Relaxed structures: P42/mnm MoO2(100) on Pnma CaZrO3(001)

7 cells of MoO2(100) on 2 of CaZrO3(001), with [013] along [110]; the film is strained by +4.1% and −4.8% in the plane and +0.1% along its normal. The learned potential PET-MAD placed the film on the substrate, for up to three pairs of terminations. DFT then relaxed up to 6 Å on each side of the interface, with the rest of the substrate held and the rest of the film rigid, and the same atoms of each slab alone.

The strained slab of P42/mnm MoO2(100) alone (35 Mo and 70 O atoms), relaxed in r2SCAN+rVV10:
105
Lattice="5.7655 7.9986 0 -5.7655 7.9986 0 0 0 25.6" pbc="T T F"
O -2.89 7.053 6.629
O -1.282 2.639 6.739
O 1.169 3.664 6.696
O 2.041 9.322 6.65
O -2.085 12.848 6.705
O 0.275 14.063 6.775
O -0.542 8.504 6.864
Mo 2.595 3.909 7.984
Mo -3.981 6.237 7.98
Mo -1.588 7.337 7.994
Mo 0.985 8.609 8.03
Mo 3.433 9.609 7.983
Mo 0.108 2.87 8.065
Mo -0.767 13.114 8.072
O -0.58 1.102 8.7
O -2.291 5.591 8.711
O 0.211 6.864 8.679
O 2.67 7.889 8.709
O -3.93 10.191 8.691
O -1.438 11.331 8.697
O 1.007 12.531 8.696
O 2.195 5.105 9.324
O -4.389 7.407 9.324
O -1.934 8.543 9.318
O 3.011 10.809 9.31
O -0.308 4.109 9.389
O 0.531 9.781 9.369
O -1.119 14.37 9.378
Mo -2.101 4.418 10.4
Mo 0.61 5.742 10.393
Mo 2.849 6.718 10.405
Mo 5.539 8.006 10.406
Mo -3.662 9.067 10.406
Mo -1.228 10.173 10.401
Mo 1.414 11.437 10.398
O -1.157 6.073 11.315
O 3.79 8.363 11.325
O -0.345 11.79 11.341
O 0.475 1.573 11.412
O 1.285 7.302 11.42
O -2.839 10.68 11.384
O 2.1 13.002 11.415
O -1.587 3.244 11.806
O 0.918 4.441 11.797
O 3.365 5.536 11.808
O -3.209 7.838 11.809
O -0.76 8.969 11.792
O 1.742 10.146 11.801
O 0.086 14.715 11.795
Mo 0.087 2.836 12.845
Mo 2.558 3.979 12.845
Mo -4.031 6.264 12.845
Mo -1.56 7.407 12.845
Mo 0.911 8.549 12.845
Mo 3.381 9.692 12.845
Mo -0.737 13.12 12.845
O -0.749 1.305 13.945
O 1.722 2.448 13.945
O -2.396 5.876 13.945
O 0.075 7.018 13.945
O 2.546 8.161 13.945
O -1.572 11.589 13.945
O 0.899 12.732 13.945
O -0.312 4.162 14.254
O 2.159 5.305 14.254
O 4.63 6.447 14.254
O -4.43 7.59 14.254
O -1.959 8.733 14.254
O 0.512 9.875 14.254
O 2.983 11.018 14.254
Mo -1.965 4.573 15.273
Mo 0.506 5.716 15.273
Mo 2.977 6.859 15.273
Mo 5.448 8.001 15.273
Mo -3.612 9.144 15.273
Mo -1.142 10.287 15.273
Mo 1.329 11.429 15.273
O 0.51 1.526 16.439
O -1.137 6.097 16.439
O 1.334 7.24 16.439
O 3.805 8.382 16.439
O -2.784 10.668 16.439
O -0.313 11.81 16.439
O 2.158 12.953 16.439
O -1.6 3.299 16.829
O 0.871 4.442 16.829
O 3.342 5.584 16.829
O -3.247 7.87 16.829
O -0.776 9.012 16.829
O 1.695 10.155 16.829
O 0.048 14.726 16.829
Mo 0.086 2.816 17.707
Mo 2.557 3.959 17.707
Mo -4.032 6.244 17.707
Mo -1.561 7.387 17.707
Mo 0.91 8.53 17.707
Mo 3.381 9.672 17.707
Mo -0.737 13.1 17.707
O -1.074 2.101 19.039
O 1.397 3.244 19.039
O -2.721 6.672 19.039
O -0.25 7.814 19.039
O 2.221 8.957 19.039
O -1.897 12.385 19.039
O 0.573 13.528 19.039
